Relaxed structures from a DFT study of interstitial H at the As core of the 30° Shockley partial in GaAs (F-43m)

They can include metastable forms and reference structures, such as a clean host or a free molecule. Learned potentials proposed many of the starting structures, and made any amorphous part.

The defect in the dipole's cell (As288Ga288H, charge +1), relaxed in r2SCAN:
577
Lattice="21.4436 -19.6645 0.9696 20.3312 19.6645 -0.8532 0 0 16.0337" pbc="T T T"
As 12.495 9.409 -0.362
Ga 28.727 10.246 -0.293
As 17.191 6.131 -0.188
As 24.152 6.128 -0.156
Ga 19.511 6.94 -0.156
Ga 26.459 6.946 -0.208
As 19.488 9.397 -0.169
As 26.429 9.4 -0.215
Ga 14.828 10.215 -0.237
Ga 21.805 10.211 -0.164
As 14.854 12.677 -0.207
Ga 24.125 13.49 -0.161
Ga 17.249 3.675 -0.121
Ga 24.219 3.674 -0.099
As 21.812 12.67 -0.129
Ga 17.184 13.486 -0.137
As 24.164 15.947 -0.081
Ga 15.108 0.406 0.035
Ga 22.027 0.4 0.044
As 17.25 15.944 -0.047
Ga 19.579 16.776 -0.022
As 12.826 -0.435 0.096
Ga 26.863 -2.859 0.237
Ga 12.942 -2.884 0.268
As 29.296 -6.938 0.402
Ga 10.697 -6.178 0.438
As 10.665 -3.741 0.416
As 31.642 -3.588 0.395
Ga 31.624 -6.071 0.495
As 8.388 -6.981 0.587
Ga 6.142 -2.885 0.709
H 9.248 -0.571 0.76
Ga 33.996 -2.812 0.86
As 6.28 -0.416 0.864
Ga 4.004 0.427 0.946
As 41.207 -0.425 1.115
Ga 38.922 0.414 1.174
As 4.237 2.88 1.204
As 34.162 -0.37 1.29
Ga 6.598 3.681 1.269
As 6.645 6.142 1.373
Ga 34.49 3.747 1.507
As 34.53 6.188 1.539
Ga 8.989 6.927 1.554
Ga 11.329 10.252 1.616
As 11.412 2.815 1.69
As 32.191 2.993 1.678
As 13.685 6.131 1.72
Ga 29.91 7.006 1.67
As 29.89 9.446 1.688
Ga 13.732 3.672 1.796
Ga 27.681 3.683 1.85
As 27.623 6.14 1.788
Ga 16.012 6.943 1.802
Ga 22.988 6.936 1.849
As 15.999 9.402 1.781
As 22.958 9.39 1.837
Ga 18.323 10.213 1.832
Ga 25.268 10.203 1.799
As 25.258 12.654 1.832
As 18.427 2.856 1.906
As 25.383 2.858 1.909
Ga 20.74 3.668 1.917
As 20.676 6.123 1.857
As 18.341 12.673 1.869
Ga 20.662 13.49 1.885
Ga 23.04 16.782 1.949
As 23.221 -0.419 2.045
As 30.044 -0.41 1.952
Ga 25.522 0.404 2.008
As 20.719 15.949 1.973
As 16.242 -0.412 2.081
Ga 11.737 0.407 2.111
Ga 18.549 0.404 2.051
As 18.73 -16.788 2.213
Ga 21.043 -15.956 2.178
As 21.045 -3.684 2.186
Ga 16.39 -2.864 2.202
Ga 23.358 -2.872 2.19
As 9.534 -0.605 2.249
As 21.111 -13.501 2.257
Ga 16.501 -12.667 2.313
Ga 23.433 -12.683 2.267
As 16.506 -10.217 2.333
As 23.455 -10.226 2.293
Ga 18.815 -9.405 2.291
Ga 25.781 -9.417 2.336
As 18.793 -6.951 2.27
As 25.772 -6.958 2.307
Ga 14.146 -6.143 2.338
Ga 21.105 -6.139 2.256
As 14.093 -3.691 2.279
As 28.054 -3.681 2.284
Ga 30.373 -2.823 2.321
Ga 11.868 -9.405 2.446
Ga 28.097 -6.138 2.379
Ga 32.168 0.653 2.383
As 30.452 -10.26 2.484
As 11.84 -6.954 2.453
As 32.793 -6.935 2.535
Ga 9.543 -3.029 2.484
Ga 7.229 -6.202 2.617
As 7.234 -3.764 2.686
Ga 35.133 -6.152 2.755
As 35.189 -3.693 2.845
Ga 37.542 -2.893 2.934
Ga 7.419 0.439 2.921
As 2.871 -0.416 2.956
Ga 0.576 0.419 3.027
As 37.783 -0.439 3.157
Ga 35.5 0.364 3.259
As 7.772 2.856 3.298
As 35.618 2.852 3.464
Ga 10.159 3.589 3.621
As 10.16 6.075 3.599
Ga 33.378 7.002 3.554
As 12.493 9.405 3.648
Ga 31.086 3.851 3.69
As 31.051 6.265 3.678
Ga 12.489 6.929 3.699
Ga 28.736 10.226 3.718
As 14.925 2.851 3.842
As 28.843 2.862 3.841
As 17.187 6.126 3.822
Ga 26.463 6.95 3.798
As 19.486 9.394 3.839
As 26.43 9.401 3.794
Ga 14.824 10.218 3.773
Ga 21.803 10.21 3.845
As 14.846 12.683 3.803
As 21.915 2.853 3.93
Ga 17.247 3.67 3.891
Ga 24.218 3.671 3.907
As 24.157 6.126 3.85
Ga 19.508 6.937 3.854
As 21.812 12.668 3.881
Ga 17.177 13.488 3.875
Ga 24.126 13.486 3.855
As 24.169 15.946 3.934
As 19.755 -0.416 4.047
Ga 22.053 0.4 4.034
Ga 28.916 0.38 3.977
As 17.237 15.946 3.972
Ga 19.566 16.777 3.988
As 26.631 -0.422 4.054
Ga 15.074 0.404 4.087
As 22.191 -16.783 4.175
Ga 17.578 -15.963 4.231
Ga 24.524 -15.956 4.184
As 17.571 -3.687 4.201
As 24.535 -3.692 4.217
Ga 19.874 -2.869 4.176
As 12.765 -0.431 4.202
As 17.644 -13.505 4.301
As 24.591 -13.499 4.272
Ga 19.955 -12.683 4.267
Ga 26.926 -12.688 4.337
As 19.972 -10.227 4.292
Ga 15.348 -9.407 4.345
Ga 22.289 -9.411 4.292
As 15.324 -6.959 4.325
As 22.272 -6.956 4.269
Ga 17.629 -6.14 4.271
Ga 24.593 -6.147 4.296
Ga 12.942 -2.884 4.293
Ga 26.853 -2.868 4.252
As 13.044 -10.225 4.42
As 26.955 -10.225 4.355
As 29.3 -6.935 4.409
As 31.658 -3.585 4.399
Ga 29.289 -9.41 4.462
Ga 10.685 -6.166 4.491
Ga 31.629 -6.069 4.501
As 10.655 -3.707 4.529
As 8.386 -6.994 4.604
Ga 6.155 -2.905 4.737
Ga 34.035 -2.849 4.853
As 6.332 -0.439 4.918
Ga 32.248 0.65 4.866
Ga 4.041 0.422 4.977
As 41.167 -0.421 5.125
Ga 38.874 0.415 5.205
As 4.239 2.879 5.218
As 34.37 -0.435 5.284
Ga 6.589 3.693 5.294
As 6.643 6.15 5.384
Ga 34.509 3.753 5.479
As 34.537 6.192 5.537
As 32.227 2.974 5.641
Ga 8.988 6.93 5.566
Ga 11.327 10.254 5.625
As 11.38 2.781 5.717
As 13.674 6.11 5.732
Ga 29.904 7.006 5.711
As 29.891 9.441 5.713
Ga 13.718 3.644 5.812
Ga 27.672 3.684 5.828
As 27.617 6.139 5.797
Ga 16.004 6.932 5.811
As 15.994 9.393 5.787
As 22.959 9.389 5.845
Ga 18.319 10.205 5.84
Ga 25.269 10.2 5.81
As 25.257 12.65 5.847
As 30.24 -0.353 5.95
As 18.439 2.857 5.911
As 25.376 2.856 5.917
Ga 20.748 3.671 5.924
As 20.68 6.124 5.864
Ga 22.992 6.936 5.854
As 18.338 12.664 5.875
Ga 20.658 13.485 5.892
Ga 18.602 0.406 6.037
Ga 25.485 0.401 6.042
As 20.711 15.943 5.975
Ga 23.027 16.78 5.956
As 16.317 -0.424 6.056
As 23.196 -0.423 6.064
As 18.719 -16.786 6.224
Ga 21.037 -15.956 6.188
As 21.043 -3.687 6.194
Ga 16.416 -2.877 6.203
Ga 23.354 -2.875 6.2
As 21.107 -13.5 6.266
Ga 16.507 -12.666 6.316
Ga 23.43 -12.679 6.275
As 16.508 -10.218 6.34
As 23.456 -10.222 6.301
Ga 18.816 -9.405 6.299
Ga 25.783 -9.41 6.348
As 18.792 -6.952 6.278
As 25.779 -6.949 6.316
Ga 14.167 -6.165 6.338
Ga 21.104 -6.14 6.265
As 14.126 -3.714 6.274
As 28.076 -3.66 6.289
Ga 30.401 -2.787 6.32
Ga 11.621 0.374 6.262
Ga 11.883 -9.456 6.44
As 11.876 -7.022 6.436
Ga 28.107 -6.123 6.386
As 30.451 -10.258 6.493
As 32.788 -6.934 6.545
Ga 7.231 -6.21 6.634
Ga 9.525 -3.008 6.628
As 7.224 -3.772 6.724
Ga 35.127 -6.151 6.774
As 35.172 -3.69 6.879
As 2.842 -0.417 6.946
Ga 37.52 -2.879 6.951
Ga 0.563 0.424 7.011
Ga 7.348 0.428 7.007
As 37.7 -0.417 7.199
As 9.522 -0.621 7.276
Ga 35.403 0.444 7.34
As 7.756 2.852 7.312
As 35.597 2.903 7.482
Ga 10.151 3.596 7.642
As 10.154 6.079 7.609
Ga 33.379 6.977 7.564
Ga 31.086 3.727 7.678
As 31.072 6.177 7.678
Ga 12.486 6.929 7.708
As 12.492 9.405 7.655
Ga 28.726 10.227 7.729
As 14.948 2.849 7.847
As 28.813 2.883 7.841
As 17.194 6.132 7.829
Ga 26.458 6.939 7.809
As 19.486 9.396 7.848
As 26.427 9.39 7.804
Ga 14.824 10.211 7.78
As 14.85 12.674 7.809
Ga 28.998 0.438 7.914
As 21.917 2.853 7.941
Ga 17.26 3.678 7.895
Ga 24.22 3.672 7.917
As 24.152 6.125 7.861
Ga 19.513 6.94 7.861
Ga 21.802 10.208 7.854
As 21.804 12.664 7.891
Ga 17.179 13.484 7.879
Ga 24.116 13.481 7.865
As 24.139 15.936 7.945
As 26.697 -0.41 8.032
As 17.241 15.942 7.968
Ga 19.567 16.776 7.992
As 12.967 -0.463 8.143
As 19.748 -0.417 8.068
Ga 15.213 0.408 8.058
Ga 22.042 0.399 8.055
As 22.188 -16.781 8.182
Ga 17.576 -15.956 8.245
Ga 24.52 -15.952 8.195
As 17.576 -3.691 8.215
As 24.542 -3.684 8.224
Ga 19.877 -2.87 8.187
As 17.64 -13.499 8.313
As 24.589 -13.497 8.28
Ga 19.953 -12.68 8.277
As 19.972 -10.224 8.302
Ga 22.289 -9.408 8.301
As 15.326 -6.969 8.339
As 22.274 -6.952 8.278
Ga 17.63 -6.145 8.282
Ga 24.596 -6.141 8.304
Ga 12.988 -2.924 8.292
Ga 26.862 -2.86 8.254
Ga 26.925 -12.693 8.354
As 13.042 -10.246 8.435
As 26.953 -10.229 8.367
Ga 15.346 -9.419 8.355
As 29.295 -6.936 8.419
As 31.642 -3.586 8.412
Ga 29.286 -9.41 8.471
Ga 10.734 -6.308 8.476
Ga 31.623 -6.069 8.512
As 10.758 -3.901 8.489
As 8.393 -7.004 8.613
Ga 6.107 -2.892 8.751
Ga 33.996 -2.81 8.876
As 6.151 -0.426 8.938
Ga 3.909 0.44 9.002
As 41.188 -0.424 9.118
Ga 38.908 0.416 9.183
As 4.221 2.884 9.233
As 34.163 -0.368 9.304
Ga 6.593 3.671 9.319
As 6.641 6.134 9.401
Ga 34.49 3.747 9.526
As 34.529 6.187 9.56
Ga 8.985 6.927 9.579
Ga 11.327 10.252 9.633
As 11.429 2.799 9.704
As 32.191 2.992 9.695
As 13.688 6.127 9.736
Ga 29.909 6.995 9.688
As 29.895 9.432 9.708
As 9.585 -0.634 9.835
Ga 13.743 3.667 9.813
As 27.622 6.134 9.806
Ga 16.014 6.943 9.819
As 15.998 9.401 9.797
Ga 18.321 10.211 9.849
Ga 25.272 10.207 9.816
As 25.266 12.658 9.849
As 18.44 2.859 9.921
As 25.382 2.856 9.927
Ga 20.748 3.673 9.932
Ga 27.68 3.679 9.868
As 20.681 6.127 9.873
Ga 22.992 6.939 9.865
As 22.962 9.393 9.854
As 18.334 12.669 9.886
Ga 20.652 13.486 9.903
As 30.043 -0.41 9.971
Ga 25.52 0.402 10.027
As 20.697 15.943 9.989
Ga 23.01 16.778 9.969
As 16.323 -0.42 10.092
As 23.22 -0.419 10.066
Ga 11.781 0.38 10.092
Ga 18.604 0.408 10.066
As 18.723 -16.786 10.23
Ga 21.035 -15.953 10.195
As 21.046 -3.684 10.206
Ga 16.423 -2.874 10.216
Ga 23.358 -2.872 10.208
As 21.107 -13.498 10.274
Ga 16.501 -12.669 10.332
Ga 23.428 -12.68 10.285
As 23.452 -10.224 10.311
Ga 18.815 -9.405 10.309
As 18.793 -6.952 10.29
As 25.77 -6.957 10.327
Ga 21.105 -6.139 10.275
As 14.138 -3.718 10.297
As 28.052 -3.679 10.301
Ga 30.372 -2.823 10.339
As 16.506 -10.219 10.354
Ga 25.779 -9.415 10.358
Ga 14.17 -6.168 10.352
Ga 28.095 -6.136 10.397
Ga 9.579 -3.028 10.443
Ga 32.168 0.653 10.401
As 30.449 -10.259 10.502
Ga 11.89 -9.47 10.466
As 11.887 -7.042 10.474
As 32.791 -6.935 10.551
Ga 7.24 -6.187 10.636
As 7.255 -3.745 10.703
Ga 35.131 -6.153 10.771
As 35.186 -3.693 10.862
Ga 7.496 0.369 10.885
Ga 37.539 -2.892 10.951
As 2.779 -0.421 10.98
Ga 0.51 0.426 11.047
As 37.782 -0.438 11.174
Ga 35.499 0.365 11.278
As 7.81 2.805 11.307
As 35.615 2.853 11.484
Ga 10.185 3.58 11.642
As 10.166 6.069 11.61
Ga 33.381 6.994 11.584
Ga 31.086 3.849 11.709
As 31.052 6.263 11.698
Ga 12.491 6.931 11.713
As 12.494 9.407 11.663
Ga 28.736 10.228 11.731
As 17.193 6.131 11.838
Ga 26.464 6.95 11.815
As 26.432 9.4 11.81
Ga 14.824 10.219 11.789
As 14.844 12.684 11.82
As 14.942 2.855 11.855
As 21.916 2.855 11.949
As 28.843 2.861 11.86
Ga 17.257 3.676 11.904
Ga 24.218 3.671 11.925
As 24.158 6.126 11.868
Ga 19.512 6.941 11.87
As 19.488 9.397 11.855
Ga 21.804 10.211 11.861
As 21.811 12.668 11.895
Ga 17.175 13.488 11.893
Ga 24.123 13.489 11.866
As 24.163 15.944 11.939
Ga 28.915 0.38 11.996
As 17.231 15.946 11.991
Ga 19.558 16.777 12.01
As 12.857 -0.436 12.146
As 19.76 -0.414 12.083
As 26.629 -0.421 12.074
Ga 15.131 0.406 12.06
Ga 22.056 0.402 12.061
As 22.177 -16.78 12.194
Ga 24.512 -15.949 12.208
As 17.576 -3.686 12.231
As 24.533 -3.69 12.237
Ga 19.878 -2.867 12.2
Ga 17.575 -15.962 12.25
As 17.642 -13.504 12.322
As 24.586 -13.494 12.291
Ga 19.952 -12.682 12.286
As 19.969 -10.225 12.313
Ga 22.286 -9.41 12.311
As 22.269 -6.954 12.289
Ga 17.631 -6.139 12.295
Ga 24.59 -6.145 12.315
Ga 12.957 -2.892 12.279
Ga 26.852 -2.867 12.271
Ga 26.925 -12.695 12.364
As 26.954 -10.229 12.375
Ga 15.35 -9.408 12.369
As 15.328 -6.96 12.356
As 29.299 -6.935 12.427
As 31.657 -3.585 12.417
As 13.049 -10.235 12.461
Ga 29.288 -9.41 12.48
Ga 10.713 -6.207 12.462
Ga 31.628 -6.07 12.518
As 10.695 -3.775 12.463
As 8.398 -6.994 12.614
Ga 6.138 -2.874 12.74
Ga 34.035 -2.849 12.872
As 6.252 -0.414 12.877
Ga 32.25 0.649 12.885
Ga 3.982 0.424 12.961
As 41.149 -0.422 13.159
Ga 38.86 0.414 13.233
As 4.237 2.875 13.228
As 34.372 -0.436 13.304
Ga 6.612 3.644 13.304
As 6.651 6.117 13.397
Ga 34.509 3.753 13.504
As 34.537 6.192 13.567
Ga 8.991 6.921 13.577
Ga 11.327 10.252 13.641
As 9.43 -0.573 13.742
As 11.421 2.794 13.715
As 32.227 2.974 13.66
As 13.686 6.126 13.744
Ga 29.905 7.011 13.728
As 29.891 9.448 13.729
Ga 13.731 3.664 13.821
Ga 27.672 3.686 13.846
As 27.618 6.143 13.814
Ga 16.012 6.942 13.825
As 15.999 9.401 13.803
Ga 25.272 10.209 13.824
As 18.435 2.859 13.93
As 25.376 2.857 13.936
Ga 20.746 3.671 13.942
As 20.681 6.126 13.881
Ga 22.993 6.939 13.871
As 22.962 9.394 13.861
Ga 18.323 10.21 13.856
As 18.341 12.668 13.891
As 25.266 12.661 13.854
Ga 20.661 13.488 13.908
As 30.24 -0.354 13.967
As 20.717 15.945 13.992
Ga 23.034 16.78 13.966
As 16.287 -0.414 14.087
As 23.193 -0.421 14.091
Ga 11.603 0.352 14.11
Ga 18.581 0.408 14.067
Ga 25.483 0.402 14.064
As 18.714 -16.787 14.244
Ga 21.031 -15.955 14.208
As 21.041 -3.685 14.22
Ga 16.401 -2.867 14.223
Ga 23.352 -2.873 14.221
As 21.105 -13.499 14.285
Ga 16.506 -12.664 14.339
Ga 23.427 -12.678 14.295
As 23.455 -10.22 14.319
Ga 18.815 -9.403 14.321
As 18.79 -6.95 14.303
As 25.779 -6.949 14.333
Ga 21.102 -6.139 14.287
As 14.107 -3.694 14.296
As 28.076 -3.66 14.306
Ga 30.402 -2.787 14.337
As 16.507 -10.215 14.366
Ga 25.783 -9.409 14.365
Ga 14.156 -6.146 14.359
Ga 28.108 -6.123 14.403
As 30.451 -10.264 14.508
Ga 11.877 -9.429 14.471
As 11.861 -6.989 14.465
Ga 9.527 -2.871 14.454
As 32.788 -6.935 14.562
Ga 7.237 -6.18 14.635
As 7.252 -3.742 14.705
Ga 35.127 -6.151 14.792
As 35.173 -3.691 14.897
Ga 7.535 0.377 14.912
Ga 37.521 -2.88 14.973
As 2.849 -0.418 14.963
Ga 0.569 0.422 15.039
As 37.7 -0.419 15.229
As 7.791 2.821 15.328
Ga 35.404 0.441 15.363
As 35.599 2.899 15.503
Ga 10.164 3.594 15.63
As 10.165 6.079 15.62
Ga 33.374 6.996 15.588
Ga 31.087 3.731 15.696
As 31.071 6.183 15.696
Ga 12.492 6.934 15.72
Ga 29 0.44 15.93
As 14.933 2.855 15.863
As 28.815 2.886 15.858
As 26.7 -0.409 16.049
As 21.913 2.854 15.96
As 19.726 -0.414 16.096
As 22.192 -16.782 16.196
Ga 24.526 -15.954 16.204
As 17.558 -3.682 16.239
As 24.544 -3.684 16.242
Ga 19.864 -2.867 16.209
Ga 17.577 -15.958 16.265
As 17.642 -13.5 16.331
As 24.592 -13.498 16.295
Ga 19.954 -12.681 16.296
As 19.974 -10.224 16.32
Ga 22.29 -9.409 16.319
As 22.276 -6.952 16.296
Ga 17.619 -6.136 16.304
Ga 24.597 -6.141 16.32
Ga 26.931 -12.699 16.357
As 26.956 -10.233 16.378
Ga 15.34 -9.405 16.376
As 15.312 -6.953 16.362
As 13.032 -10.221 16.465
Ga 29.288 -9.414 16.485
